Relaxed structures from a DFT study of Si on C's site near the interface of SiO2 on 4H-SiC(11-20)

They can include metastable forms and reference structures, such as a clean host or a free molecule. Learned potentials proposed many of the starting structures, and made any amorphous part.

A periodic cell (C79H4O57Si107, charge +2), relaxed in r2SCAN:
247
Lattice="10.6618 0 0 0 10.0772 0 0.455 0.5969 26.1351" pbc="T T T"
O 8.684 9.169 0.189
Si 7.577 0.247 0.27
C 2.659 2.027 0.522
Si 2.745 0.099 0.656
Si 4.54 5.172 0.743
C 4.514 7.04 0.69
Si 6.273 7.717 0.686
C 6.127 9.526 0.707
C 8.029 1.991 0.822
Si 0.896 2.638 0.763
Si 6.288 2.724 0.789
C 0.892 4.49 0.821
C 6.326 4.588 0.757
Si 9.876 5.265 0.847
C 10.073 7.104 0.796
C 0.997 9.448 0.798
Si 1.177 7.588 0.925
Si 5.391 0.113 2.197
C 10.689 1.949 2.246
C 5.382 2.019 2.248
Si 3.612 2.631 2.204
C 7.256 7.118 2.233
C 3.603 9.581 2.245
Si 8.947 2.637 2.305
C 3.65 4.506 2.251
C 8.982 4.54 2.315
Si 1.886 5.117 2.334
Si 7.222 5.204 2.309
Si 3.696 7.677 2.288
Si 9.056 7.689 2.287
Si 0.054 10.119 2.32
C 1.966 6.983 2.412
Si 2.756 0.114 3.794
C 2.741 2.006 3.756
C 8.081 2.003 3.818
Si 0.972 2.614 3.822
Si 6.283 2.636 3.805
C 0.98 4.497 3.838
C 6.323 4.53 3.808
Si 4.546 5.152 3.809
C 4.591 7.052 3.799
C 9.895 7.053 3.829
Si 6.356 7.69 3.805
C 0.981 9.543 3.827
C 6.318 9.573 3.773
Si 8.071 0.127 3.882
Si 9.876 5.147 3.852
Si 1.017 7.653 3.877
C 5.423 2.013 5.338
C 10.754 1.997 5.347
Si 3.647 2.634 5.326
C 3.661 4.521 5.337
C 7.229 7.051 5.337
Si 3.68 7.67 5.346
C 3.66 9.561 5.322
Si 5.436 10.198 5.346
Si 8.985 2.634 5.374
C 8.987 4.52 5.364
Si 1.888 5.142 5.377
Si 7.212 5.157 5.362
C 1.903 7.037 5.38
Si 8.998 7.663 5.373
C 8.992 9.553 5.35
Si 0.106 10.185 5.375
C 2.769 2.009 6.859
C 8.096 2.01 6.888
Si 0.996 2.632 6.9
Si 6.319 2.638 6.892
C 1 4.518 6.898
C 6.33 4.524 6.885
Si 4.556 5.154 6.888
Si 9.889 5.153 6.905
C 4.565 7.048 6.869
C 9.897 7.047 6.888
Si 1.011 7.669 6.912
Si 6.337 7.674 6.884
C 1.001 9.558 6.89
C 6.325 9.565 6.874
Si 2.778 10.192 6.882
Si 8.094 10.197 6.904
C 5.437 2.012 8.421
C 10.768 2.012 8.431
Si 3.662 2.635 8.412
Si 8.994 2.638 8.433
C 3.673 4.522 8.417
C 9.003 4.524 8.423
Si 1.9 5.154 8.441
Si 7.228 5.157 8.428
C 1.905 7.049 8.428
C 7.234 7.051 8.406
Si 3.679 7.673 8.414
Si 9.008 7.674 8.43
C 3.667 9.561 8.409
C 8.999 9.563 8.416
Si 5.439 10.195 8.425
Si 10.774 10.196 8.436
C 2.773 2.008 9.933
C 4.58 7.047 9.928
C 9.912 7.053 9.95
Si 6.353 7.678 9.949
C 8.103 2.014 9.955
Si 1.001 2.639 9.982
Si 6.329 2.638 9.972
C 1.017 4.526 9.972
C 6.347 4.525 9.959
Si 4.572 5.154 9.961
Si 9.905 5.159 9.958
Si 1.02 7.679 9.967
C 1.001 9.569 9.963
C 6.333 9.567 9.951
Si 2.777 10.193 9.956
Si 8.108 10.197 9.96
C 5.432 2.018 11.509
C 10.764 2.031 11.532
Si 3.66 2.632 11.469
Si 8.994 2.643 11.488
C 3.689 4.514 11.494
C 9.027 4.53 11.484
Si 1.924 5.162 11.512
Si 7.249 5.159 11.494
C 1.923 7.054 11.485
C 7.273 7.055 11.466
Si 3.696 7.664 11.463
Si 9.043 7.687 11.493
C 3.669 9.554 11.484
C 9 9.572 11.485
Si 5.432 10.204 11.492
Si 10.774 10.209 11.51
C 2.733 1.99 12.948
C 4.647 6.988 12.929
C 8.071 1.999 13.005
C 6.374 4.524 13.046
Si 4.594 5.113 13.042
Si 9.952 5.187 12.998
C 9.953 7.068 13.03
Si 1.072 7.697 13.038
Si 6.379 7.693 12.978
C 0.996 9.572 13.038
C 6.3 9.583 13.017
Si 2.762 10.187 13.021
Si 8.077 10.18 13.018
Si 6.321 2.642 13.066
Si 1.016 2.679 13.079
C 1.081 4.575 13.082
Si 8.969 2.688 14.432
Si 3.863 7.636 14.431
Si 3.562 2.549 14.479
C 9.041 4.567 14.499
Si 7.295 5.257 14.515
C 7.265 7.116 14.516
C 3.725 9.479 14.505
C 8.984 9.513 14.497
Si 10.693 10.171 14.537
C 5.353 1.995 14.598
C 10.712 1.989 14.579
C 3.727 4.454 14.638
Si 1.992 5.283 14.638
C 2.078 7.163 14.554
Si 9.022 7.659 14.555
Si 5.448 10.18 14.61
H 8.495 9.892 15.402
H 2.866 2.032 15.671
O 4.771 7.221 15.77
O 3.061 9.443 15.829
O 8.431 2.292 15.944
O 5.48 2.645 15.913
O 0.96 5.024 15.869
O 6.46 4.961 15.886
Si 10.013 5.271 15.943
O 9.694 6.88 15.886
O 0.558 9.422 15.895
O 6.203 9.427 15.868
O 0.337 2.409 15.972
Si 5.015 4.239 16.021
Si 6.31 7.781 15.982
Si 1.789 8.37 15.966
Si 9.672 2.758 16.899
O 9.591 4.363 17.243
O 7.007 7.461 17.426
O 1.719 7.556 17.352
O 4.466 4.582 17.493
O 9.675 1.929 18.251
Si 1.838 7.855 18.92
Si 7.309 8.065 18.897
O 8.747 8.828 18.986
Si 4.686 4.385 19.06
O 3.415 8.111 19.183
O 0.788 9.049 19.263
O 6.028 8.988 19.258
O 4.189 2.929 19.49
O 6.243 4.526 19.511
O 3.966 10.506 19.549
Si 9.367 2.119 19.802
O 3.841 5.468 19.876
O 1.471 6.587 19.874
Si 4.532 9.049 19.851
Si 10.001 9.254 19.94
O 7.831 2.561 20.058
O 7.402 6.946 20.071
Si 3.489 1.743 20.278
O 1.886 1.942 20.273
O 9.746 0.696 20.436
O 10.301 3.253 20.484
Si 6.983 3.756 20.713
Si 2.548 5.782 20.775
Si 1.079 3.015 21.151
O 1.872 4.412 21.309
O 10.062 8.428 21.345
O 4.606 8.72 21.444
O 7.895 4.895 21.588
Si 7.255 6.468 21.589
O 3.908 1.646 21.848
O 5.861 3.337 21.792
O 5.728 6.442 22.103
O 3.079 6.623 22.061
Si 4.455 7.418 22.392
O 8.342 2.665 22.615
O 8.121 7.341 22.623
O 8.371 9.965 22.65
Si 5.09 2.269 22.716
O 0.927 2.464 22.703
Si 9.17 8.554 22.665
O 6.202 1.182 23.191
Si 7.796 1.25 23.208
O 10.27 4.603 23.254
Si 8.667 4.125 23.382
Si 0.796 3.613 23.818
O 4.455 7.884 23.94
O 4.484 2.924 24.041
O 7.542 5.156 24.031
O 10.019 8.474 24.039
O 2.215 4.153 24.317
O 8.392 1.41 24.764
Si 3.582 3.668 25.125
Si 9.144 2.942 25.311
O 10.91 2.942 25.351
Si 3.953 8.322 25.401
Si 7.743 5.899 25.478
O 7.484 7.511 25.533
O 3.823 9.961 25.503
O 4.285 5.059 25.569
Si 10.265 8.921 25.555
O 0.838 10.033 25.592
H 6.146 2.854 25.657
O 9.339 5.52 25.718
O 2.442 7.724 25.699
H 1.868 5.487 26.084

A periodic cell (C79H4O57Si107, charge -2), relaxed in r2SCAN:
247
Lattice="10.6618 0 0 0 10.0772 0 0.455 0.5969 26.1351" pbc="T T T"
C 8.354 2.307 0.476
Si 6.272 7.218 0.499
Si 2.849 0.089 0.64
C 2.902 2.007 0.599
C 0.951 4.481 0.748
C 4.466 6.909 0.691
C 10.063 7.104 0.706
C 1.097 9.473 0.723
Si 1.096 2.603 0.756
Si 4.603 5.009 0.763
Si 9.898 5.255 0.763
Si 6.517 2.214 0.86
C 6.321 4.334 0.887
Si 1.148 7.627 0.881
C 6.83 0.186 1.169
Si 8.564 9.855 1.819
Si 0.136 0.215 2.14
Si 9.077 2.698 2.083
Si 3.713 2.626 2.239
C 7.175 6.937 2.186
Si 8.94 7.635 2.154
C 3.702 9.553 2.232
C 0.209 2.076 2.267
C 3.648 4.492 2.281
C 9.042 4.583 2.307
Si 1.892 5.127 2.286
Si 7.218 5.064 2.309
Si 3.71 7.645 2.264
Si 5.497 0.169 2.399
C 5.416 2.026 2.424
C 1.955 7.003 2.375
Si 2.774 0.125 3.765
C 2.784 2.014 3.792
C 8.116 2.103 3.78
Si 1.023 2.663 3.811
C 1.005 4.545 3.841
Si 4.56 5.152 3.803
Si 9.891 5.195 3.817
C 4.576 7.048 3.809
C 9.867 7.1 3.779
Si 0.984 7.702 3.807
Si 6.349 7.672 3.758
C 0.972 9.588 3.759
Si 8.028 0.203 3.923
Si 6.333 2.669 3.859
C 6.325 4.537 3.88
C 6.284 9.549 3.94
Si 0.104 0.152 5.315
C 0.111 2.043 5.349
Si 3.673 2.648 5.327
Si 8.997 2.687 5.312
Si 1.893 5.185 5.348
C 7.233 7.073 5.335
Si 3.666 7.695 5.323
Si 8.996 7.716 5.317
Si 5.409 0.128 5.399
C 5.442 2.023 5.404
C 3.665 4.542 5.355
C 9.009 4.569 5.37
Si 7.231 5.185 5.36
C 1.884 7.081 5.358
C 3.632 9.58 5.352
C 8.998 9.601 5.39
C 2.771 2.038 6.88
C 8.111 2.049 6.885
Si 0.997 2.667 6.879
Si 6.333 2.664 6.901
C 1.006 4.556 6.9
C 6.339 4.555 6.91
Si 4.563 5.181 6.872
Si 9.894 5.196 6.88
C 4.562 7.076 6.871
C 9.892 7.089 6.879
Si 1.003 7.711 6.877
Si 6.34 7.705 6.861
C 0.988 9.599 6.884
C 6.327 9.589 6.928
Si 2.759 10.221 6.871
Si 8.105 10.231 6.898
C 10.77 2.049 8.441
Si 3.662 2.665 8.404
Si 8.996 2.675 8.412
C 3.674 4.555 8.424
C 9.007 4.563 8.428
Si 1.899 5.189 8.419
Si 7.231 5.19 8.422
C 1.9 7.086 8.422
C 7.234 7.083 8.414
Si 3.677 7.706 8.394
Si 9.007 7.713 8.407
C 3.662 9.594 8.421
C 8.994 9.6 8.441
Si 5.44 10.226 8.434
Si 10.767 10.232 8.415
C 5.44 2.045 8.452
C 2.769 2.042 9.944
Si 4.57 5.188 9.946
Si 9.902 5.194 9.945
C 4.577 7.082 9.93
Si 1.017 7.715 9.948
Si 6.352 7.712 9.938
Si 2.773 10.226 9.945
C 8.103 2.051 9.966
Si 0.997 2.674 9.973
Si 6.327 2.673 9.974
C 1.015 4.562 9.973
C 6.346 4.561 9.973
C 9.909 7.089 9.952
C 0.995 9.607 9.968
C 6.329 9.601 9.976
Si 8.106 10.232 9.959
Si 3.692 7.701 11.449
C 5.428 2.054 11.526
C 10.758 2.068 11.547
Si 3.652 2.667 11.464
Si 8.988 2.68 11.49
C 3.683 4.55 11.491
C 9.023 4.568 11.489
Si 1.917 5.197 11.498
Si 7.246 5.196 11.49
C 1.917 7.091 11.485
C 7.27 7.092 11.474
Si 9.04 7.723 11.483
C 3.664 9.591 11.491
C 8.994 9.61 11.5
Si 5.429 10.239 11.494
Si 10.768 10.245 11.504
C 4.643 7.026 12.925
C 2.72 2.025 12.95
C 8.07 2.038 13.03
Si 4.587 5.15 13.023
Si 9.939 5.222 12.995
C 9.945 7.105 13.034
Si 1.065 7.734 13.029
Si 6.377 7.731 12.977
C 0.987 9.61 13.045
C 6.296 9.621 13.027
Si 2.753 10.223 13.015
Si 8.074 10.218 13.024
Si 1.003 2.714 13.09
Si 6.317 2.68 13.069
C 1.069 4.612 13.079
C 6.368 4.562 13.052
Si 3.854 7.674 14.416
Si 3.553 2.589 14.467
Si 8.961 2.725 14.468
C 9.028 4.606 14.507
Si 7.277 5.297 14.522
C 2.072 7.199 14.545
C 7.255 7.157 14.528
C 3.715 9.517 14.5
C 8.979 9.551 14.508
Si 10.69 10.204 14.549
C 5.341 2.036 14.597
C 10.705 2.026 14.62
C 3.713 4.492 14.607
Si 1.983 5.32 14.619
Si 9.014 7.696 14.554
Si 5.438 10.219 14.605
H 8.491 9.922 15.417
H 2.86 2.088 15.67
O 4.755 7.265 15.759
O 3.05 9.48 15.823
O 5.458 2.696 15.909
O 6.426 5.007 15.887
O 0.952 5.051 15.852
Si 10.007 5.31 15.94
O 9.695 6.92 15.883
O 0.555 9.442 15.901
O 6.186 9.472 15.866
O 8.427 2.343 15.989
O 0.316 2.428 16.029
Si 4.975 4.29 16.001
Si 6.29 7.825 15.995
Si 1.79 8.392 15.971
Si 9.657 2.809 16.97
O 9.587 4.429 17.246
O 1.742 7.553 17.335
O 4.324 4.641 17.42
O 6.951 7.518 17.445
O 9.637 2.067 18.361
Si 1.847 7.822 18.924
Si 7.227 8.195 18.909
O 8.703 8.894 18.906
Si 4.612 4.278 18.963
O 4.167 2.761 19.214
O 6.2 4.394 19.241
O 3.439 8.034 19.17
O 0.765 9.006 19.211
O 5.937 9.161 19.151
O 3.691 10.419 19.648
O 1.484 6.539 19.842
Si 9.32 2.115 19.946
O 3.757 5.25 19.896
Si 4.484 9.056 19.865
Si 9.968 9.217 19.907
O 7.242 7.166 20.132
Si 3.382 1.786 20.214
O 1.806 2.118 20.187
O 7.776 2.507 20.199
O 9.752 0.649 20.428
Si 6.912 3.818 20.59
O 10.208 3.198 20.732
Si 2.512 5.719 20.807
O 7.84 4.952 21.235
O 10.015 8.285 21.214
Si 1.039 3.009 21.306
O 1.723 4.467 21.425
O 4.666 8.67 21.419
O 5.709 3.597 21.638
Si 7.28 6.426 21.576
O 3.826 1.869 21.757
O 3.12 6.618 21.999
O 5.776 6.425 22.171
O 6.317 1.271 22.348
Si 4.496 7.385 22.403
Si 5.152 2.369 22.527
O 8.277 7.07 22.646
Si 9.249 8.353 22.641
O 8.322 9.675 22.601
O 1.096 2.264 22.74
Si 7.483 0.759 23.345
O 8.483 1.925 23.808
O 10.327 8.272 23.84
O 4.421 7.868 23.921
O 4.739 2.767 24.023
Si 1 3.09 24.147
O 10.227 3.808 24.065
O 2.422 3.889 24.266
O 7.676 4.293 24.381
O 6.585 10.26 24.546
Si 8.864 3.189 24.801
Si 3.793 3.523 25.12
O 7.15 6.934 25.265
Si 3.97 8.259 25.417
Si 10.274 8.838 25.376
O 8.892 9.654 25.391
O 4.396 4.975 25.521
Si 7.713 5.432 25.54
O 4.002 9.906 25.544
O 0.914 2.391 25.6
O 0.82 9.956 25.57
O 9.326 5.661 25.669
O 2.437 7.743 25.665
H 6.118 2.614 25.815
Si 7.332 9.802 25.907
H 1.931 5.505 26.024

A periodic cell (C79H4O57Si107, charge +3, net moment 1 μB), relaxed in r2SCAN:
247
Lattice="10.6618 0 0 0 10.0772 0 0.455 0.5969 26.1351" pbc="T T T"
O 8.681 9.165 0.206
Si 7.58 0.25 0.265
C 2.659 2.029 0.523
Si 2.742 0.102 0.655
Si 4.538 5.171 0.741
C 4.511 7.04 0.69
Si 6.27 7.709 0.684
C 6.13 9.522 0.714
C 8.028 1.991 0.822
Si 0.895 2.64 0.761
Si 6.287 2.723 0.789
C 0.892 4.492 0.822
C 6.325 4.587 0.756
Si 9.876 5.265 0.845
C 10.071 7.104 0.799
C 0.993 9.45 0.8
Si 1.174 7.59 0.926
Si 5.386 0.116 2.202
C 5.381 2.019 2.249
C 10.689 1.953 2.247
Si 3.61 2.633 2.201
C 7.253 7.118 2.234
C 3.6 9.582 2.246
Si 8.947 2.639 2.304
C 3.649 4.507 2.252
C 8.98 4.541 2.316
Si 1.885 5.119 2.332
Si 7.221 5.203 2.307
Si 3.694 7.678 2.287
Si 9.052 7.686 2.286
Si 0.055 10.126 2.321
C 1.964 6.985 2.413
Si 2.755 0.116 3.793
C 2.74 2.008 3.757
C 8.081 2.004 3.818
Si 0.971 2.617 3.82
Si 6.283 2.637 3.803
C 0.979 4.499 3.839
C 6.322 4.531 3.809
Si 4.545 5.154 3.807
C 4.589 7.053 3.8
C 9.893 7.055 3.83
Si 6.353 7.691 3.804
C 0.98 9.545 3.829
C 6.321 9.574 3.773
Si 8.078 0.126 3.874
Si 9.875 5.149 3.85
Si 1.015 7.655 3.875
Si 5.436 0.123 5.343
C 5.422 2.015 5.34
C 10.753 2 5.349
Si 3.646 2.637 5.323
C 3.66 4.523 5.338
C 7.228 7.053 5.339
Si 3.678 7.672 5.344
C 3.66 9.564 5.324
Si 8.984 2.636 5.371
C 8.986 4.522 5.366
Si 1.886 5.145 5.374
Si 7.211 5.159 5.359
C 1.901 7.04 5.382
Si 8.997 7.665 5.371
C 8.992 9.555 5.353
Si 0.105 10.188 5.373
C 2.767 2.011 6.86
C 8.095 2.012 6.89
Si 0.994 2.635 6.895
Si 6.319 2.641 6.887
C 0.999 4.52 6.9
C 6.328 4.526 6.886
Si 4.554 5.157 6.883
Si 9.888 5.156 6.901
C 9.896 7.049 6.89
C 4.564 7.051 6.871
Si 1.01 7.672 6.909
Si 6.335 7.677 6.88
C 1.001 9.561 6.892
C 6.325 9.567 6.876
Si 2.777 10.194 6.878
Si 8.094 10.199 6.9
C 5.434 2.014 8.422
C 10.766 2.015 8.432
Si 3.659 2.639 8.405
Si 8.993 2.641 8.427
C 3.671 4.525 8.419
C 9.001 4.527 8.426
Si 1.898 5.158 8.436
Si 7.228 5.161 8.422
C 1.904 7.052 8.43
C 7.233 7.054 8.408
Si 3.677 7.676 8.41
Si 9.007 7.677 8.427
C 3.666 9.564 8.411
C 8.998 9.566 8.418
Si 5.438 10.197 8.421
Si 10.773 10.199 8.432
C 2.768 2.011 9.933
C 4.58 7.051 9.932
Si 6.353 7.679 9.945
C 8.101 2.016 9.959
Si 0.996 2.645 9.974
Si 6.329 2.642 9.959
C 1.016 4.529 9.974
C 6.345 4.527 9.961
Si 4.571 5.16 9.954
Si 9.905 5.163 9.954
C 9.912 7.056 9.953
Si 1.02 7.682 9.964
C 1.001 9.573 9.966
C 6.334 9.568 9.954
Si 2.776 10.195 9.951
Si 8.109 10.198 9.957
C 5.425 2.016 11.507
C 10.761 2.035 11.536
Si 3.653 2.64 11.454
Si 8.99 2.648 11.483
C 3.688 4.519 11.495
C 9.026 4.533 11.489
Si 1.922 5.169 11.506
Si 7.252 5.162 11.485
C 1.924 7.059 11.489
C 7.275 7.055 11.469
Si 3.695 7.668 11.46
Si 9.046 7.689 11.491
C 3.67 9.558 11.488
C 9.001 9.575 11.487
Si 5.432 10.2 11.487
Si 10.775 10.213 11.507
C 2.734 1.996 12.945
C 4.65 6.997 12.935
C 8.06 1.996 13.019
Si 6.321 2.65 13.024
Si 4.595 5.12 13.033
Si 9.953 5.194 12.998
C 9.957 7.074 13.034
Si 1.074 7.706 13.035
Si 6.388 7.687 12.979
C 0.999 9.579 13.041
C 6.307 9.579 13.017
Si 2.763 10.195 13.014
Si 8.086 10.177 13.019
Si 1.006 2.689 13.075
C 6.369 4.519 13.05
C 1.084 4.583 13.084
Si 8.969 2.694 14.441
Si 3.88 7.632 14.444
Si 3.533 2.576 14.467
C 9.047 4.571 14.503
Si 7.304 5.251 14.516
C 7.268 7.109 14.524
C 3.722 9.503 14.524
C 8.987 9.515 14.503
Si 10.696 10.177 14.539
C 5.352 1.98 14.644
C 10.715 1.995 14.579
C 3.73 4.46 14.64
Si 1.989 5.297 14.636
C 2.09 7.183 14.557
Si 9.028 7.659 14.561
Si 5.492 10.154 14.614
H 8.503 9.897 15.41
H 2.881 2.036 15.676
O 4.779 7.217 15.782
O 3.07 9.463 15.821
O 5.513 2.634 15.882
O 6.466 4.929 15.884
O 0.967 5.041 15.871
O 9.702 6.886 15.89
O 0.569 9.441 15.899
O 6.217 9.412 15.88
O 8.437 2.296 15.952
O 0.34 2.422 15.965
Si 5.004 4.26 16.025
Si 10.017 5.276 15.953
Si 6.326 7.764 16.002
Si 1.79 8.383 15.979
Si 9.68 2.76 16.911
O 9.598 4.366 17.245
O 7.019 7.437 17.436
O 1.735 7.564 17.354
O 4.463 4.547 17.498
O 9.689 1.926 18.254
Si 1.843 7.85 18.932
Si 7.315 8.052 18.913
O 8.752 8.814 18.987
Si 4.686 4.367 19.078
O 3.42 8.102 19.186
O 6.029 8.976 19.246
O 0.789 9.04 19.263
O 4.186 2.912 19.49
O 6.245 4.512 19.508
O 3.969 10.496 19.548
Si 9.373 2.111 19.809
O 3.839 5.461 19.871
O 1.472 6.574 19.869
Si 4.538 9.04 19.856
Si 10.003 9.242 19.947
O 7.836 2.555 20.05
O 7.4 6.935 20.083
Si 3.489 1.726 20.288
O 1.887 1.928 20.279
O 9.746 0.686 20.436
O 10.306 3.245 20.487
Si 6.987 3.744 20.716
Si 2.548 5.773 20.778
Si 1.083 3.004 21.158
O 1.878 4.402 21.309
O 10.063 8.418 21.35
O 4.619 8.71 21.445
O 7.895 4.885 21.592
Si 7.254 6.457 21.603
O 5.859 3.322 21.786
O 3.91 1.63 21.854
O 5.727 6.429 22.11
O 3.08 6.621 22.057
Si 4.457 7.411 22.396
O 8.341 2.657 22.613
O 8.122 7.333 22.631
O 8.368 9.959 22.647
Si 5.091 2.26 22.722
O 0.93 2.458 22.709
Si 9.169 8.548 22.67
O 6.203 1.177 23.202
Si 7.797 1.242 23.209
O 10.27 4.597 23.253
Si 8.668 4.118 23.38
Si 0.798 3.611 23.82
O 4.453 7.881 23.941
O 4.484 2.924 24.041
O 7.541 5.148 24.031
O 10.014 8.476 24.045
O 2.215 4.155 24.318
O 8.397 1.402 24.765
Si 3.581 3.669 25.123
Si 9.147 2.942 25.312
O 10.911 2.942 25.356
Si 3.949 8.322 25.401
Si 7.743 5.895 25.476
O 7.483 7.508 25.533
O 3.827 9.963 25.507
O 4.285 5.06 25.568
Si 10.261 8.922 25.56
O 0.831 10.037 25.597
H 6.142 2.845 25.66
O 9.339 5.517 25.718
O 2.438 7.728 25.7
H 1.868 5.489 26.084

A periodic cell (C79H4O57Si107, charge +1, net moment 1 μB), relaxed in r2SCAN:
247
Lattice="10.6618 0 0 0 10.0772 0 0.455 0.5969 26.1351" pbc="T T T"
O 8.688 9.133 0.131
Si 7.596 0.215 0.309
C 2.677 2.005 0.534
Si 2.756 0.073 0.653
C 4.545 7.028 0.698
C 10.117 7.052 0.745
Si 6.31 7.706 0.708
C 6.137 9.513 0.727
Si 0.909 2.589 0.809
Si 6.303 2.712 0.809
C 0.904 4.442 0.838
C 6.345 4.578 0.769
Si 4.559 5.16 0.756
C 1.033 9.421 0.774
C 8.04 1.965 0.854
Si 9.898 5.241 0.85
Si 1.207 7.561 0.897
Si 5.394 0.103 2.219
Si 3.623 2.618 2.214
C 7.318 7.139 2.236
C 3.605 9.569 2.248
C 10.674 1.878 2.256
C 5.392 2.013 2.263
Si 8.955 2.618 2.338
C 3.661 4.495 2.259
C 8.999 4.526 2.322
Si 1.894 5.098 2.341
Si 7.255 5.221 2.318
Si 3.706 7.668 2.289
Si 9.173 7.768 2.258
Si 10.636 9.971 2.303
C 1.977 6.965 2.407
Si 2.742 0.098 3.79
Si 8.071 0.162 3.849
C 2.742 1.992 3.76
Si 0.963 2.58 3.816
Si 6.288 2.653 3.822
C 0.986 4.473 3.842
C 6.328 4.546 3.811
Si 4.556 5.157 3.811
C 9.916 7.035 3.834
C 4.607 7.054 3.799
Si 6.381 7.707 3.796
C 0.977 9.52 3.83
C 6.3 9.584 3.796
C 8.062 2.047 3.857
Si 9.886 5.144 3.856
Si 1.026 7.638 3.879
C 5.417 2.017 5.348
Si 3.644 2.63 5.325
C 3.665 4.518 5.338
C 7.237 7.057 5.34
Si 3.687 7.67 5.343
C 3.65 9.559 5.33
Si 5.428 10.198 5.342
C 10.747 1.989 5.354
Si 8.976 2.643 5.383
C 8.993 4.525 5.376
Si 1.891 5.131 5.374
Si 7.219 5.165 5.361
C 1.915 7.024 5.385
Si 9.006 7.673 5.357
C 8.981 9.559 5.36
Si 10.754 10.173 5.365
C 2.763 2.008 6.863
C 8.092 2.01 6.9
Si 0.989 2.628 6.895
Si 6.318 2.639 6.891
C 1 4.515 6.902
C 6.332 4.527 6.887
Si 4.558 5.155 6.883
Si 9.891 5.159 6.903
C 4.57 7.048 6.871
C 9.899 7.052 6.889
Si 1.013 7.668 6.905
Si 6.341 7.68 6.877
C 0.995 9.556 6.892
C 6.32 9.568 6.879
Si 2.769 10.189 6.877
Si 8.094 10.195 6.896
C 5.433 2.014 8.425
C 10.764 2.011 8.434
Si 3.657 2.635 8.407
Si 8.989 2.639 8.432
C 3.672 4.523 8.417
C 9.002 4.527 8.427
Si 1.898 5.154 8.436
Si 7.228 5.16 8.424
C 1.905 7.049 8.43
C 7.235 7.054 8.408
Si 3.679 7.674 8.408
Si 9.008 7.679 8.424
C 3.662 9.562 8.41
C 8.993 9.565 8.424
Si 5.436 10.197 8.42
Si 10.768 10.195 8.431
C 2.768 2.01 9.934
C 4.578 7.049 9.928
Si 6.351 7.681 9.942
C 8.099 2.017 9.96
Si 0.996 2.641 9.977
Si 6.325 2.64 9.969
C 1.014 4.527 9.973
C 6.344 4.528 9.96
Si 4.57 5.156 9.955
Si 9.902 5.162 9.954
C 9.91 7.055 9.951
Si 1.018 7.681 9.962
C 0.997 9.571 9.965
C 6.328 9.57 9.953
Si 2.772 10.194 9.95
Si 8.104 10.199 9.958
C 5.427 2.022 11.509
C 10.758 2.034 11.533
Si 3.654 2.635 11.464
Si 8.988 2.646 11.487
C 3.685 4.517 11.491
C 9.023 4.534 11.485
Si 1.92 5.165 11.507
Si 7.246 5.163 11.489
C 1.92 7.057 11.485
C 7.27 7.059 11.465
Si 3.693 7.668 11.457
Si 9.04 7.691 11.488
C 3.664 9.557 11.483
C 8.994 9.576 11.488
Si 5.427 10.207 11.486
Si 10.769 10.212 11.505
C 2.727 1.994 12.946
C 4.643 6.992 12.926
C 8.065 2.003 13.008
C 6.369 4.528 13.045
Si 4.589 5.117 13.034
Si 9.946 5.192 12.994
C 9.949 7.072 13.03
Si 1.067 7.701 13.034
Si 6.375 7.698 12.971
C 0.991 9.576 13.038
C 6.295 9.588 13.014
Si 2.756 10.191 13.016
Si 8.072 10.184 13.016
Si 6.316 2.647 13.062
Si 1.01 2.682 13.076
C 1.075 4.579 13.08
Si 8.963 2.693 14.433
Si 3.857 7.642 14.424
Si 3.556 2.555 14.473
C 9.035 4.573 14.499
Si 7.287 5.262 14.513
C 7.259 7.121 14.512
C 3.718 9.484 14.501
C 8.979 9.518 14.498
Si 10.688 10.175 14.535
C 5.346 2.002 14.593
C 10.707 1.994 14.58
C 3.72 4.46 14.63
Si 1.986 5.288 14.631
C 2.073 7.168 14.551
Si 9.017 7.664 14.551
Si 5.441 10.187 14.601
H 8.49 9.896 15.404
H 2.862 2.041 15.669
O 4.765 7.23 15.765
O 3.055 9.448 15.826
O 8.427 2.3 15.949
O 5.473 2.653 15.909
O 0.955 5.03 15.865
O 6.449 4.969 15.885
Si 10.008 5.278 15.939
O 9.689 6.887 15.885
O 0.554 9.428 15.894
O 6.196 9.438 15.86
O 0.331 2.414 15.975
Si 5.003 4.246 16.013
Si 6.303 7.792 15.971
Si 1.784 8.375 15.963
Si 9.668 2.768 16.903
O 9.587 4.375 17.241
O 1.71 7.56 17.349
O 7.002 7.483 17.413
O 4.429 4.591 17.475
O 9.67 1.952 18.261
Si 1.824 7.862 18.918
Si 7.287 8.111 18.877
Si 4.66 4.386 19.041
O 8.728 8.87 18.965
O 3.402 8.116 19.179
O 6.001 9.039 19.211
O 0.77 9.056 19.252
O 4.159 2.931 19.465
O 6.22 4.514 19.461
O 3.921 10.511 19.549
Si 9.358 2.139 19.814
Si 4.517 9.064 19.84
O 3.822 5.468 19.867
O 1.458 6.594 19.871
Si 9.983 9.27 19.93
O 7.822 2.574 20.067
O 7.354 7.003 20.05
Si 3.471 1.755 20.281
O 1.87 1.957 20.28
O 9.743 0.712 20.436
O 10.293 3.269 20.499
Si 6.97 3.79 20.691
Si 2.538 5.793 20.776
Si 1.07 3.029 21.167
O 1.864 4.426 21.316
O 10.033 8.429 21.322
O 4.617 8.726 21.427
O 7.868 4.941 21.498
Si 7.235 6.482 21.559
O 3.911 1.664 21.842
O 5.852 3.358 21.772
O 3.071 6.649 22.049
O 5.71 6.436 22.078
Si 4.458 7.428 22.385
O 8.35 2.697 22.642
O 8.081 7.369 22.599
Si 5.1 2.287 22.709
O 0.936 2.456 22.709
Si 9.158 8.557 22.659
O 8.396 9.99 22.658
O 6.216 1.195 23.162
Si 7.809 1.267 23.224
O 10.3 4.584 23.294
Si 8.721 4.088 23.494
Si 0.82 3.581 23.852
O 4.488 7.888 23.929
O 4.502 2.919 24.046
O 7.578 5.147 24.026
O 10.029 8.438 24.009
O 2.239 4.128 24.326
O 8.386 1.411 24.782
Si 3.601 3.649 25.148
Si 9.175 2.896 25.365
O 10.93 2.894 25.366
Si 3.997 8.313 25.405
Si 7.76 5.885 25.493
O 7.502 7.494 25.536
Si 10.29 8.879 25.533
O 3.869 9.951 25.499
O 4.306 5.042 25.579
O 0.86 9.991 25.557
H 6.163 2.851 25.672
O 9.347 5.477 25.729
O 2.497 7.691 25.684
H 1.886 5.43 26.101
